Relaxed structures from a DFT study of an adlayer of CH3O on Al/Ir-terminated IrAl(110)

They can include metastable forms and reference structures, such as a clean host or a free molecule. Learned potentials proposed many of the starting structures, and made any amorphous part.

A slab (Al32CH3Ir32O), relaxed in rev-vdW-DF2 with the first 32 atoms held:
69
Lattice="10.4141 0 0 -3.4714 9.8185 0 0 0 25" pbc="T T F"
Ir 0.868 1.227 6
Al 3.471 1.227 6
Ir 6.075 1.227 6
Al 8.678 1.227 6
Al 0 3.682 6
Ir 2.603 3.682 6
Al 5.207 3.682 6
Ir 7.81 3.682 6
Ir -0.868 6.136 6
Al 1.736 6.136 6
Ir 4.339 6.136 6
Al 6.943 6.136 6
Al -1.736 8.591 6
Ir 0.868 8.591 6
Al 3.471 8.591 6
Ir 6.075 8.591 6
Al 0 0 8.126
Ir 2.603 0 8.126
Al 5.207 0 8.126
Ir 7.81 0 8.126
Ir -0.868 2.455 8.126
Al 1.736 2.455 8.126
Ir 4.339 2.455 8.126
Al 6.943 2.455 8.126
Al -1.736 4.909 8.126
Ir 0.868 4.909 8.126
Al 3.471 4.909 8.126
Ir 6.075 4.909 8.126
Ir -2.603 7.364 8.126
Al 0 7.364 8.126
Ir 2.603 7.364 8.126
Al 5.207 7.364 8.126
Ir 0.868 1.224 10.2
Ir 6.064 1.235 10.185
Ir 2.603 3.682 10.197
Ir 7.811 3.678 10.198
Ir -0.869 6.137 10.204
Ir 4.342 6.137 10.2
Ir 0.872 8.592 10.198
Al 3.472 1.233 10.27
Al 8.681 1.227 10.259
Al 0.001 3.681 10.275
Al 5.202 3.68 10.27
Al 1.737 6.135 10.275
Al 6.943 6.127 10.265
Al -1.726 8.594 10.265
Al 3.472 8.588 10.259
Ir 6.089 8.581 10.263
Ir 7.741 0.05 12.242
Ir 2.602 0.012 12.265
Ir 9.548 2.435 12.28
Ir 4.333 2.459 12.282
Ir 0.888 4.895 12.279
Ir 6.062 4.907 12.265
Ir -2.468 7.269 12.253
Ir 2.623 7.369 12.28
Al 5.189 0.008 12.541
Al 10.406 0.006 12.533
Al 1.737 2.453 12.54
Al 6.929 2.469 12.542
Al -1.712 4.858 12.516
Al 3.473 4.909 12.54
Al 0.056 7.359 12.517
Al 5.198 7.37 12.531
O 6.527 8.271 13.719
C 6.749 8.113 15.146
H 6.705 7.044 15.395
H -2.674 8.515 15.396
H 5.962 8.665 15.681

A slab (Al32CH3Ir32O), relaxed in rev-vdW-DF2 with the first 32 atoms held:
69
Lattice="10.4141 0 0 -3.4714 9.8185 0 0 0 25" pbc="T T F"
Ir 0.868 1.227 6
Al 3.471 1.227 6
Ir 6.075 1.227 6
Al 8.678 1.227 6
Al 0 3.682 6
Ir 2.603 3.682 6
Al 5.207 3.682 6
Ir 7.81 3.682 6
Ir -0.868 6.136 6
Al 1.736 6.136 6
Ir 4.339 6.136 6
Al 6.943 6.136 6
Al -1.736 8.591 6
Ir 0.868 8.591 6
Al 3.471 8.591 6
Ir 6.075 8.591 6
Al 0 0 8.126
Ir 2.603 0 8.126
Al 5.207 0 8.126
Ir 7.81 0 8.126
Ir -0.868 2.455 8.126
Al 1.736 2.455 8.126
Ir 4.339 2.455 8.126
Al 6.943 2.455 8.126
Al -1.736 4.909 8.126
Ir 0.868 4.909 8.126
Al 3.471 4.909 8.126
Ir 6.075 4.909 8.126
Ir -2.603 7.364 8.126
Al 0 7.364 8.126
Ir 2.603 7.364 8.126
Al 5.207 7.364 8.126
Ir 0.868 1.227 10.203
Ir 6.072 1.226 10.2
Ir 2.603 3.686 10.198
Ir 7.811 3.681 10.197
Ir -0.868 6.139 10.2
Ir 4.351 6.128 10.185
Ir 6.071 8.59 10.198
Al 3.471 1.237 10.264
Al 8.677 1.228 10.275
Al -0.001 3.683 10.275
Al 5.212 3.684 10.27
Al 1.733 6.137 10.259
Al 6.942 6.131 10.27
Al -1.745 8.588 10.264
Ir 0.854 8.601 10.264
Al 3.47 8.594 10.259
Ir 2.674 7.314 12.242
Ir 2.467 0.097 12.251
Ir 4.351 2.456 12.266
Ir 9.526 2.469 12.279
Ir 0.867 4.929 12.28
Ir 6.081 4.905 12.282
Ir 7.813 7.352 12.266
Ir 4.321 9.813 12.28
Al 10.358 0.005 12.518
Al 1.712 2.506 12.518
Al 6.941 2.455 12.54
Al -1.736 4.911 12.54
Al 3.486 4.894 12.541
Al 0.009 7.357 12.532
Al 5.226 7.356 12.542
Al 1.745 9.811 12.532
O 0.414 8.912 13.718
C 0.183 9.075 15.144
H 3.699 0.326 15.386
H -0.812 8.676 15.385
H 0.963 8.522 15.687

A slab (Al32CH3Ir32O), relaxed in rev-vdW-DF2 with the first 32 atoms held:
69
Lattice="10.4141 0 0 -3.4714 9.8185 0 0 0 25" pbc="T T F"
Ir 0.868 1.227 6
Al 3.471 1.227 6
Ir 6.075 1.227 6
Al 8.678 1.227 6
Al 0 3.682 6
Ir 2.603 3.682 6
Al 5.207 3.682 6
Ir 7.81 3.682 6
Ir -0.868 6.136 6
Al 1.736 6.136 6
Ir 4.339 6.136 6
Al 6.943 6.136 6
Al -1.736 8.591 6
Ir 0.868 8.591 6
Al 3.471 8.591 6
Ir 6.075 8.591 6
Al 0 0 8.126
Ir 2.603 0 8.126
Al 5.207 0 8.126
Ir 7.81 0 8.126
Ir -0.868 2.455 8.126
Al 1.736 2.455 8.126
Ir 4.339 2.455 8.126
Al 6.943 2.455 8.126
Al -1.736 4.909 8.126
Ir 0.868 4.909 8.126
Al 3.471 4.909 8.126
Ir 6.075 4.909 8.126
Ir -2.603 7.364 8.126
Al 0 7.364 8.126
Ir 2.603 7.364 8.126
Al 5.207 7.364 8.126
Ir 0.865 1.226 10.2
Ir 6.075 1.227 10.203
Ir 2.604 3.681 10.197
Ir 7.81 3.686 10.198
Ir -0.856 6.128 10.185
Ir 4.339 6.139 10.2
Ir 0.864 8.59 10.198
Al 3.47 1.228 10.275
Al 8.678 1.237 10.264
Al 0.005 3.684 10.27
Al 5.206 3.683 10.275
Al 1.735 6.131 10.27
Al 6.94 6.137 10.259
Al -1.737 8.594 10.259
Al 3.462 8.588 10.264
Ir 6.061 8.601 10.264
Ir -2.533 7.314 12.242
Ir 7.674 0.096 12.251
Ir -0.856 2.456 12.266
Ir 4.319 2.469 12.279
Ir 0.874 4.905 12.282
Ir 6.074 4.928 12.28
Ir 2.606 7.352 12.266
Ir -0.886 9.813 12.28
Al 5.151 0.005 12.518
Al 1.734 2.455 12.54
Al 6.92 2.505 12.518
Al -1.721 4.894 12.542
Al 3.47 4.911 12.54
Al 0.019 7.355 12.542
Al 5.216 7.357 12.532
Al -3.462 9.812 12.53
O 5.622 8.913 13.718
C 5.393 9.077 15.143
H 8.909 0.329 15.384
H 4.399 8.679 15.387
H 6.174 8.526 15.686

A slab (Al32CH3Ir32O), relaxed in rev-vdW-DF2 with the first 32 atoms held:
69
Lattice="10.4141 0 0 -3.4714 9.8185 0 0 0 25" pbc="T T F"
Ir 0.868 1.227 6
Al 3.471 1.227 6
Ir 6.075 1.227 6
Al 8.678 1.227 6
Al 0 3.682 6
Ir 2.603 3.682 6
Al 5.207 3.682 6
Ir 7.81 3.682 6
Ir -0.868 6.136 6
Al 1.736 6.136 6
Ir 4.339 6.136 6
Al 6.943 6.136 6
Al -1.736 8.591 6
Ir 0.868 8.591 6
Al 3.471 8.591 6
Ir 6.075 8.591 6
Al 0 0 8.126
Ir 2.603 0 8.126
Al 5.207 0 8.126
Ir 7.81 0 8.126
Ir -0.868 2.455 8.126
Al 1.736 2.455 8.126
Ir 4.339 2.455 8.126
Al 6.943 2.455 8.126
Al -1.736 4.909 8.126
Ir 0.868 4.909 8.126
Al 3.471 4.909 8.126
Ir 6.075 4.909 8.126
Ir -2.603 7.364 8.126
Al 0 7.364 8.126
Ir 2.603 7.364 8.126
Al 5.207 7.364 8.126
Ir 0.867 1.231 10.192
Ir 6.065 1.229 10.192
Ir 2.6 3.683 10.203
Ir 7.798 3.704 10.232
Ir -0.877 6.134 10.211
Ir 4.349 6.119 10.209
Ir 0.866 8.592 10.195
Ir 6.067 8.599 10.189
Al 3.465 1.23 10.263
Al 8.674 1.232 10.254
Al -0.003 3.686 10.285
Al 5.2 3.689 10.307
Al 1.733 6.137 10.264
Al 6.943 6.143 10.265
Al -1.726 8.613 10.262
Al 3.467 8.587 10.276
Ir -2.615 7.432 12.227
Ir 2.612 0.029 12.284
Ir 7.808 0.015 12.272
Ir 4.309 2.42 12.285
Ir 9.52 2.432 12.262
Ir 0.871 4.935 12.286
Ir 6.014 5.04 12.308
Ir 2.577 7.363 12.273
Al 6.903 2.43 12.408
Al 0.007 0.026 12.539
Al 1.701 2.466 12.531
Al 3.464 4.904 12.52
Al -0.012 7.391 12.516
Al 5.161 7.429 12.496
Al 1.732 9.798 12.54
Al -1.657 4.88 12.642
O 7.493 4.901 13.961
H 7.245 3.15 15.097
C 7.296 4.248 15.216
H 6.356 4.605 15.66
H 8.14 4.492 15.879

A slab (Al32C3H9Ir32O3), relaxed in rev-vdW-DF2 with the first 32 atoms held:
79
Lattice="10.4141 0 0 -3.4714 9.8185 0 0 0 25" pbc="T T F"
Ir 0.868 1.227 6
Al 3.471 1.227 6
Ir 6.075 1.227 6
Al 8.678 1.227 6
Al 0 3.682 6
Ir 2.603 3.682 6
Al 5.207 3.682 6
Ir 7.81 3.682 6
Ir -0.868 6.136 6
Al 1.736 6.136 6
Ir 4.339 6.136 6
Al 6.943 6.136 6
Al -1.736 8.591 6
Ir 0.868 8.591 6
Al 3.471 8.591 6
Ir 6.075 8.591 6
Al 0 0 8.126
Ir 2.603 0 8.126
Al 5.207 0 8.126
Ir 7.81 0 8.126
Ir -0.868 2.455 8.126
Al 1.736 2.455 8.126
Ir 4.339 2.455 8.126
Al 6.943 2.455 8.126
Al -1.736 4.909 8.126
Ir 0.868 4.909 8.126
Al 3.471 4.909 8.126
Ir 6.075 4.909 8.126
Ir -2.603 7.364 8.126
Al 0 7.364 8.126
Ir 2.603 7.364 8.126
Al 5.207 7.364 8.126
Ir 0.888 1.218 10.193
Al 3.479 1.232 10.237
Al 8.689 1.239 10.243
Ir 2.586 3.694 10.187
Al 5.205 3.673 10.238
Ir -0.868 6.137 10.2
Ir 4.354 6.12 10.193
Al 3.464 8.577 10.243
Ir 6.072 8.593 10.201
Ir 6.091 1.216 10.272
Al -0.003 3.69 10.251
Ir 7.796 3.691 10.262
Al 1.727 6.137 10.251
Al 6.95 6.144 10.255
Al -1.741 8.581 10.255
Ir 0.854 8.602 10.262
Ir 2.495 0.092 12.243
Ir -0.826 2.443 12.234
Ir 4.297 2.485 12.219
Ir 5.952 4.981 12.244
Ir 2.629 7.328 12.234
Ir 4.457 9.735 12.233
Ir 0.845 4.925 12.288
Ir -2.564 7.335 12.266
Al 1.72 2.509 12.534
Al 3.415 4.906 12.533
Al 5.223 7.359 12.51
Al -3.462 9.805 12.509
Al 6.95 2.446 12.58
Al -1.724 4.901 12.571
Al 0.011 7.355 12.57
Al 1.745 9.814 12.579
O 6.531 0.902 13.792
O 7.304 3.985 13.772
O 0.41 8.966 13.772
C 6.891 0.642 15.171
C 7.001 4.224 15.165
C 0.081 9.177 15.164
H 7.908 1.018 15.35
H -0.933 8.793 15.347
H 3.395 9.375 15.345
H 3.582 0.436 15.381
H 5.993 3.841 15.384
H 7.031 5.307 15.351
H 6.171 1.152 15.83
H 7.755 3.713 15.783
H 0.809 8.633 15.785

A slab (Al32C3H9Ir32O3), relaxed in rev-vdW-DF2 with the first 32 atoms held:
79
Lattice="10.4141 0 0 -3.4714 9.8185 0 0 0 25" pbc="T T F"
Ir 0.868 1.227 6
Al 3.471 1.227 6
Ir 6.075 1.227 6
Al 8.678 1.227 6
Al 0 3.682 6
Ir 2.603 3.682 6
Al 5.207 3.682 6
Ir 7.81 3.682 6
Ir -0.868 6.136 6
Al 1.736 6.136 6
Ir 4.339 6.136 6
Al 6.943 6.136 6
Al -1.736 8.591 6
Ir 0.868 8.591 6
Al 3.471 8.591 6
Ir 6.075 8.591 6
Al 0 0 8.126
Ir 2.603 0 8.126
Al 5.207 0 8.126
Ir 7.81 0 8.126
Ir -0.868 2.455 8.126
Al 1.736 2.455 8.126
Ir 4.339 2.455 8.126
Al 6.943 2.455 8.126
Al -1.736 4.909 8.126
Ir 0.868 4.909 8.126
Al 3.471 4.909 8.126
Ir 6.075 4.909 8.126
Ir -2.603 7.364 8.126
Al 0 7.364 8.126
Ir 2.603 7.364 8.126
Al 5.207 7.364 8.126
Ir 6.071 1.23 10.195
Al -0.002 3.691 10.238
Ir 2.613 3.675 10.191
Ir 7.823 3.674 10.195
Al 1.726 6.135 10.238
Al 6.927 6.134 10.246
Al -1.739 8.607 10.246
Ir 0.88 8.582 10.195
Ir 6.073 8.592 10.208
Ir 0.852 1.245 10.264
Al 3.474 1.232 10.251
Al 8.671 1.224 10.252
Al 5.204 3.677 10.251
Ir 4.317 6.145 10.264
Ir -0.893 6.154 10.273
Al 3.472 8.6 10.252
Ir 0.945 4.855 12.222
Ir 6.114 4.873 12.233
Ir -0.82 9.793 12.233
Ir 7.803 0.005 12.255
Ir 4.332 2.459 12.283
Ir 9.425 2.564 12.251
Ir 2.46 7.442 12.251
Ir 7.663 7.468 12.26
Al 10.387 0.044 12.537
Al 8.659 4.939 12.524
Al -0.035 7.372 12.523
Al 5.156 7.374 12.537
Al 5.203 0.051 12.552
Al 1.775 2.445 12.571
Al 6.894 2.442 12.552
Al 3.493 4.875 12.571
O -1.306 6.447 13.744
O 0.4 1.581 13.752
O 3.85 6.46 13.752
C 0.14 1.752 15.162
C -1.521 6.601 15.163
C 3.601 6.646 15.162
H 9.552 1.362 15.389
H 0.184 2.825 15.402
H 7.898 6.206 15.416
H 2.601 6.255 15.399
H -1.469 7.669 15.417
H 3.643 7.721 15.391
H 0.907 1.204 15.73
H -0.741 6.043 15.704
H 4.369 6.1 15.731

A slab (Al32C3H9Ir32O3), relaxed in rev-vdW-DF2 with the first 32 atoms held:
79
Lattice="10.4141 0 0 -3.4714 9.8185 0 0 0 25" pbc="T T F"
Ir 0.868 1.227 6
Al 3.471 1.227 6
Ir 6.075 1.227 6
Al 8.678 1.227 6
Al 0 3.682 6
Ir 2.603 3.682 6
Al 5.207 3.682 6
Ir 7.81 3.682 6
Ir -0.868 6.136 6
Al 1.736 6.136 6
Ir 4.339 6.136 6
Al 6.943 6.136 6
Al -1.736 8.591 6
Ir 0.868 8.591 6
Al 3.471 8.591 6
Ir 6.075 8.591 6
Al 0 0 8.126
Ir 2.603 0 8.126
Al 5.207 0 8.126
Ir 7.81 0 8.126
Ir -0.868 2.455 8.126
Al 1.736 2.455 8.126
Ir 4.339 2.455 8.126
Al 6.943 2.455 8.126
Al -1.736 4.909 8.126
Ir 0.868 4.909 8.126
Al 3.471 4.909 8.126
Ir 6.075 4.909 8.126
Ir -2.603 7.364 8.126
Al 0 7.364 8.126
Ir 2.603 7.364 8.126
Al 5.207 7.364 8.126
Al 3.466 1.236 10.24
Ir 6.07 1.227 10.173
Al 8.669 1.216 10.246
Ir 7.801 3.678 10.197
Ir -0.871 6.144 10.206
Ir 4.337 6.137 10.198
Al -1.726 8.607 10.245
Ir 0.886 8.59 10.184
Al 3.477 8.586 10.243
Ir 0.85 1.244 10.271
Al -0.009 3.69 10.254
Ir 2.579 3.692 10.267
Al 5.195 3.681 10.252
Al 1.739 6.149 10.262
Al 6.934 6.125 10.258
Ir 6.091 8.584 10.263
Ir 7.753 0.015 12.233
Ir 4.369 2.414 12.25
Ir 9.402 2.535 12.233
Ir 0.739 5.008 12.247
Ir -2.487 7.296 12.239
Ir -0.816 9.816 12.235
Ir 6.022 4.917 12.271
Ir 2.644 7.375 12.272
Al 6.888 2.456 12.535
Al 3.467 4.9 12.525
Al 8.609 4.901 12.508
Al 0.055 7.424 12.514
Al 0.009 0.005 12.564
Al 5.199 7.37 12.561
Al 1.74 9.812 12.57
Al 1.781 2.415 12.651
O 0.325 1.554 13.781
O 2.101 4.04 13.76
O 6.562 8.285 13.767
C -0.118 1.655 15.156
C 2.002 4.393 15.161
C 6.869 8.008 15.155
H 9.38 1.057 15.274
H 2.376 5.419 15.288
H 6.882 6.919 15.3
H -0.35 2.701 15.388
H -2.555 8.424 15.392
H 0.952 4.355 15.477
H 2.612 3.687 15.745
H 0.68 1.279 15.815
H 6.092 8.465 15.787

A slab (Al32C3H9Ir32O3), relaxed in rev-vdW-DF2 with the first 32 atoms held:
79
Lattice="10.4141 0 0 -3.4714 9.8185 0 0 0 25" pbc="T T F"
Ir 0.868 1.227 6
Al 3.471 1.227 6
Ir 6.075 1.227 6
Al 8.678 1.227 6
Al 0 3.682 6
Ir 2.603 3.682 6
Al 5.207 3.682 6
Ir 7.81 3.682 6
Ir -0.868 6.136 6
Al 1.736 6.136 6
Ir 4.339 6.136 6
Al 6.943 6.136 6
Al -1.736 8.591 6
Ir 0.868 8.591 6
Al 3.471 8.591 6
Ir 6.075 8.591 6
Al 0 0 8.126
Ir 2.603 0 8.126
Al 5.207 0 8.126
Ir 7.81 0 8.126
Ir -0.868 2.455 8.126
Al 1.736 2.455 8.126
Ir 4.339 2.455 8.126
Al 6.943 2.455 8.126
Al -1.736 4.909 8.126
Ir 0.868 4.909 8.126
Al 3.471 4.909 8.126
Ir 6.075 4.909 8.126
Ir -2.603 7.364 8.126
Al 0 7.364 8.126
Ir 2.603 7.364 8.126
Al 5.207 7.364 8.126
Ir 0.865 1.225 10.198
Al 8.686 1.231 10.236
Ir 6.041 1.258 10.25
Ir 2.603 3.684 10.207
Al 5.196 3.693 10.235
Ir 7.822 3.669 10.189
Ir -0.873 6.134 10.203
Al 6.939 6.125 10.244
Ir 0.87 8.597 10.206
Al 3.471 8.603 10.223
Ir 6.107 8.567 10.244
Al 3.458 1.228 10.261
Al 0 3.676 10.266
Al 1.722 6.129 10.262
Ir 4.325 6.156 10.276
Al -1.727 8.594 10.251
Ir 6.128 4.842 12.222
Ir -2.479 7.262 12.245
Ir 2.488 7.483 12.245
Ir 4.353 9.809 12.18
Ir 2.573 0.007 12.26
Ir 9.541 2.428 12.287
Ir 4.205 2.578 12.258
Ir 0.864 4.892 12.275
Al 5.176 0.06 12.531
Al -1.708 4.848 12.539
Al 3.436 4.963 12.53
Al 0.004 7.359 12.521
Al 1.68 2.449 12.551
Al 6.969 2.43 12.573
Al 5.238 7.375 12.584
Al 6.932 9.815 12.589
O 5.587 1.59 13.766
O 3.934 6.493 13.763
O 6.578 8.195 13.8
C 5.313 1.772 15.171
C 3.628 6.674 15.165
C 6.945 7.977 15.181
H -2.453 8.366 15.341
H 4.305 1.392 15.389
H 5.365 2.845 15.407
H 2.616 6.29 15.355
H 6.928 6.899 15.394
H 3.668 7.746 15.405
H 6.067 1.219 15.752
H 4.366 6.119 15.765
H 6.229 8.511 15.825

A slab (Al32C4H12Ir32O4), relaxed in rev-vdW-DF2 with the first 32 atoms held:
84
Lattice="10.4141 0 0 -3.4714 9.8185 0 0 0 25" pbc="T T F"
Ir 0.868 1.227 6
Al 3.471 1.227 6
Ir 6.075 1.227 6
Al 8.678 1.227 6
Al 0 3.682 6
Ir 2.603 3.682 6
Al 5.207 3.682 6
Ir 7.81 3.682 6
Ir -0.868 6.136 6
Al 1.736 6.136 6
Ir 4.339 6.136 6
Al 6.943 6.136 6
Al -1.736 8.591 6
Ir 0.868 8.591 6
Al 3.471 8.591 6
Ir 6.075 8.591 6
Al 0 0 8.126
Ir 2.603 0 8.126
Al 5.207 0 8.126
Ir 7.81 0 8.126
Ir -0.868 2.455 8.126
Al 1.736 2.455 8.126
Ir 4.339 2.455 8.126
Al 6.943 2.455 8.126
Al -1.736 4.909 8.126
Ir 0.868 4.909 8.126
Al 3.471 4.909 8.126
Ir 6.075 4.909 8.126
Ir -2.603 7.364 8.126
Al 0 7.364 8.126
Ir 2.603 7.364 8.126
Al 5.207 7.364 8.126
Al 3.46 1.22 10.237
Ir 6.055 1.241 10.192
Al 8.676 1.214 10.237
Al 0.011 3.689 10.238
Al 5.21 3.695 10.238
Ir 7.83 3.668 10.192
Al 1.733 6.123 10.237
Al 6.931 6.129 10.237
Ir -0.888 6.15 10.192
Al -1.733 8.604 10.237
Ir 0.887 8.577 10.192
Al 3.483 8.598 10.238
Ir 0.852 1.239 10.261
Ir 2.62 3.67 10.261
Ir 4.323 6.148 10.261
Ir 6.091 8.58 10.261
Ir 7.797 0.009 12.226
Ir 4.444 2.38 12.24
Ir 9.441 2.528 12.24
Ir 0.854 4.918 12.226
Ir 6.088 4.9 12.226
Ir -2.499 7.29 12.24
Ir 2.498 7.437 12.24
Ir -0.854 9.809 12.226
Al 5.207 0 12.503
Al 6.942 2.455 12.503
Al -1.736 4.909 12.503
Al 0 7.364 12.503
Al 0 0 12.621
Al 1.735 2.454 12.621
Al 3.471 4.909 12.621
Al 5.207 7.364 12.621
O 0.385 1.567 13.827
O 3.084 3.34 13.827
O 3.857 6.476 13.827
O 6.556 8.25 13.827
C 0.012 1.827 15.2
C 3.455 3.075 15.2
C 3.484 6.736 15.199
C 6.927 7.986 15.2
H 9.409 1.444 15.371
H 3.437 1.989 15.371
H 0.024 2.913 15.373
H 4.473 3.454 15.374
H 2.467 6.353 15.371
H 6.906 6.9 15.372
H 3.496 7.822 15.373
H -2.468 8.362 15.373
H 0.731 1.323 15.865
H 2.737 3.581 15.865
H 4.203 6.232 15.865
H 6.211 8.495 15.865

A slab (Al32C4H12Ir32O4), relaxed in rev-vdW-DF2 with the first 32 atoms held:
84
Lattice="10.4141 0 0 -3.4714 9.8185 0 0 0 25" pbc="T T F"
Ir 0.868 1.227 6
Al 3.471 1.227 6
Ir 6.075 1.227 6
Al 8.678 1.227 6
Al 0 3.682 6
Ir 2.603 3.682 6
Al 5.207 3.682 6
Ir 7.81 3.682 6
Ir -0.868 6.136 6
Al 1.736 6.136 6
Ir 4.339 6.136 6
Al 6.943 6.136 6
Al -1.736 8.591 6
Ir 0.868 8.591 6
Al 3.471 8.591 6
Ir 6.075 8.591 6
Al 0 0 8.126
Ir 2.603 0 8.126
Al 5.207 0 8.126
Ir 7.81 0 8.126
Ir -0.868 2.455 8.126
Al 1.736 2.455 8.126
Ir 4.339 2.455 8.126
Al 6.943 2.455 8.126
Al -1.736 4.909 8.126
Ir 0.868 4.909 8.126
Al 3.471 4.909 8.126
Ir 6.075 4.909 8.126
Ir -2.603 7.364 8.126
Al 0 7.364 8.126
Ir 2.603 7.364 8.126
Al 5.207 7.364 8.126
Al 3.47 1.236 10.226
Ir 6.074 1.226 10.175
Al 8.671 1.22 10.237
Ir 0.834 1.254 10.243
Al -0.007 3.692 10.249
Al 5.199 3.68 10.248
Ir 7.806 3.675 10.197
Ir -0.869 6.145 10.21
Al 1.739 6.136 10.247
Ir 4.339 6.136 10.206
Al -1.727 8.601 10.223
Al 3.485 8.583 10.233
Ir 2.583 3.684 10.271
Al 6.936 6.122 10.257
Ir 0.905 8.579 10.252
Ir 6.095 8.585 10.269
Ir 2.578 0.03 12.189
Ir 7.749 0.02 12.218
Ir 9.406 2.536 12.232
Ir 0.746 5.016 12.245
Ir -2.477 7.306 12.241
Ir 4.373 2.406 12.253
Ir 6.044 4.893 12.273
Ir 2.759 7.269 12.257
Al 5.195 0.015 12.545
Al 3.49 4.849 12.537
Al 8.613 4.904 12.52
Al 5.262 7.345 12.535
Al 0.038 7.421 12.543
Al 0.009 0.026 12.592
Al 6.892 2.456 12.551
Al 1.755 2.405 12.651
O 0.254 1.573 13.83
O 2.106 3.983 13.77
O 1.373 8.307 13.768
O 6.533 8.311 13.783
C -0.257 1.695 15.175
C 2.06 4.212 15.193
C 6.834 8.034 15.168
C 1.593 8.222 15.187
H 9.222 1.12 15.255
H 6.851 6.944 15.313
H -0.475 2.748 15.393
H 2.619 5.131 15.421
H -2.593 8.453 15.412
H 2.621 8.541 15.411
H 1.018 4.329 15.517
H 1.447 7.182 15.514
H 2.532 3.36 15.708
H 0.873 8.881 15.699
H 6.057 8.489 15.802
H 0.497 1.304 15.88

A slab (Al32C4H12Ir32O4), relaxed in rev-vdW-DF2 with the first 32 atoms held:
84
Lattice="10.4141 0 0 -3.4714 9.8185 0 0 0 25" pbc="T T F"
Ir 0.868 1.227 6
Al 3.471 1.227 6
Ir 6.075 1.227 6
Al 8.678 1.227 6
Al 0 3.682 6
Ir 2.603 3.682 6
Al 5.207 3.682 6
Ir 7.81 3.682 6
Ir -0.868 6.136 6
Al 1.736 6.136 6
Ir 4.339 6.136 6
Al 6.943 6.136 6
Al -1.736 8.591 6
Ir 0.868 8.591 6
Al 3.471 8.591 6
Ir 6.075 8.591 6
Al 0 0 8.126
Ir 2.603 0 8.126
Al 5.207 0 8.126
Ir 7.81 0 8.126
Ir -0.868 2.455 8.126
Al 1.736 2.455 8.126
Ir 4.339 2.455 8.126
Al 6.943 2.455 8.126
Al -1.736 4.909 8.126
Ir 0.868 4.909 8.126
Al 3.471 4.909 8.126
Ir 6.075 4.909 8.126
Ir -2.603 7.364 8.126
Al 0 7.364 8.126
Ir 2.603 7.364 8.126
Al 5.207 7.364 8.126
Ir 0.883 1.22 10.195
Al 3.473 1.236 10.218
Ir 6.107 1.205 10.241
Al 8.686 1.237 10.238
Al -0.019 3.687 10.24
Al 5.199 3.677 10.218
Ir -0.871 6.138 10.21
Ir 4.351 6.124 10.195
Al 1.724 6.152 10.24
Al 3.465 8.58 10.238
Ir 6.067 8.596 10.203
Ir 2.56 3.713 10.257
Ir 7.787 3.692 10.265
Al 6.947 6.148 10.252
Al -1.745 8.584 10.252
Ir 0.851 8.61 10.265
Ir 2.498 0.109 12.246
Ir -0.833 2.441 12.227
Ir 4.37 2.433 12.172
Ir 5.936 4.972 12.246
Ir 2.628 7.336 12.226
Ir 4.456 9.735 12.239
Ir 0.712 5.019 12.267
Ir -2.593 7.356 12.268
Al 1.722 2.495 12.527
Al 3.429 4.909 12.527
Al 5.217 7.359 12.524
Al -3.464 9.811 12.524
Al 5.238 0.014 12.618
Al 6.939 2.42 12.619
Al 8.619 4.915 12.554
Al -0.025 7.418 12.553
O 2.133 4.015 13.764
O 7.299 3.963 13.793
O 0.432 8.978 13.792
O 6.604 0.853 13.852
C 7.004 0.569 15.21
C 1.887 4.188 15.172
C 6.996 4.199 15.184
C 0.109 9.184 15.183
H 3.622 0.442 15.408
H 8.025 0.945 15.37
H 0.887 3.795 15.411
H 5.994 3.8 15.406
H 1.93 5.26 15.413
H 7.008 5.282 15.369
H -0.909 8.811 15.369
H 3.52 9.299 15.369
H 2.656 3.64 15.739
H 7.755 3.697 15.804
H 0.835 8.634 15.803
H 6.301 1.064 15.899

A slab (Al32C4H12Ir32O4), relaxed in rev-vdW-DF2 with the first 32 atoms held:
84
Lattice="10.4141 0 0 -3.4714 9.8185 0 0 0 25" pbc="T T F"
Ir 0.868 1.227 6
Al 3.471 1.227 6
Ir 6.075 1.227 6
Al 8.678 1.227 6
Al 0 3.682 6
Ir 2.603 3.682 6
Al 5.207 3.682 6
Ir 7.81 3.682 6
Ir -0.868 6.136 6
Al 1.736 6.136 6
Ir 4.339 6.136 6
Al 6.943 6.136 6
Al -1.736 8.591 6
Ir 0.868 8.591 6
Al 3.471 8.591 6
Ir 6.075 8.591 6
Al 0 0 8.126
Ir 2.603 0 8.126
Al 5.207 0 8.126
Ir 7.81 0 8.126
Ir -0.868 2.455 8.126
Al 1.736 2.455 8.126
Ir 4.339 2.455 8.126
Al 6.943 2.455 8.126
Al -1.736 4.909 8.126
Ir 0.868 4.909 8.126
Al 3.471 4.909 8.126
Ir 6.075 4.909 8.126
Ir -2.603 7.364 8.126
Al 0 7.364 8.126
Ir 2.603 7.364 8.126
Al 5.207 7.364 8.126
Al 3.465 1.237 10.236
Ir 6.07 1.23 10.171
Al 8.677 1.218 10.233
Al 5.196 3.684 10.236
Ir 7.817 3.667 10.188
Ir -0.879 6.144 10.203
Al 1.727 6.136 10.25
Al 6.926 6.122 10.243
Al -1.728 8.612 10.243
Ir 0.883 8.589 10.188
Al 3.479 8.595 10.232
Ir 0.85 1.243 10.257
Al -0.003 3.69 10.25
Ir 2.583 3.696 10.278
Ir 4.318 6.147 10.258
Ir 6.088 8.582 10.264
Ir 2.625 0.021 12.239
Ir 7.781 0.019 12.215
Ir 4.379 2.426 12.247
Ir 9.417 2.523 12.232
Ir 6.063 4.881 12.238
Ir 0.729 5.007 12.249
Ir -2.509 7.295 12.23
Ir 2.493 7.461 12.232
Al 5.195 0.041 12.527
Al 6.899 2.451 12.526
Al 8.615 4.894 12.51
Al -0.009 7.427 12.51
Al 1.767 2.428 12.6
Al 3.506 4.885 12.605
Al 5.21 7.352 12.598
Al -3.46 9.815 12.601
O 0.262 1.536 13.818
O 2.16 3.988 13.775
O 3.839 6.587 13.813
O 6.529 8.262 13.82
H 9.166 1.117 15.187
C -0.28 1.641 15.154
C 2.138 3.99 15.225
C 3.553 7.045 15.154
C 6.933 7.969 15.178
H 3.723 8.132 15.2
H 6.918 6.88 15.326
H -2.459 8.345 15.334
H -0.442 2.698 15.401
H 2.501 6.842 15.395
H 2.047 2.956 15.583
H 3.084 4.405 15.597
H 1.291 4.593 15.58
H 0.428 1.183 15.864
H 4.218 6.522 15.86
H 6.235 8.46 15.875
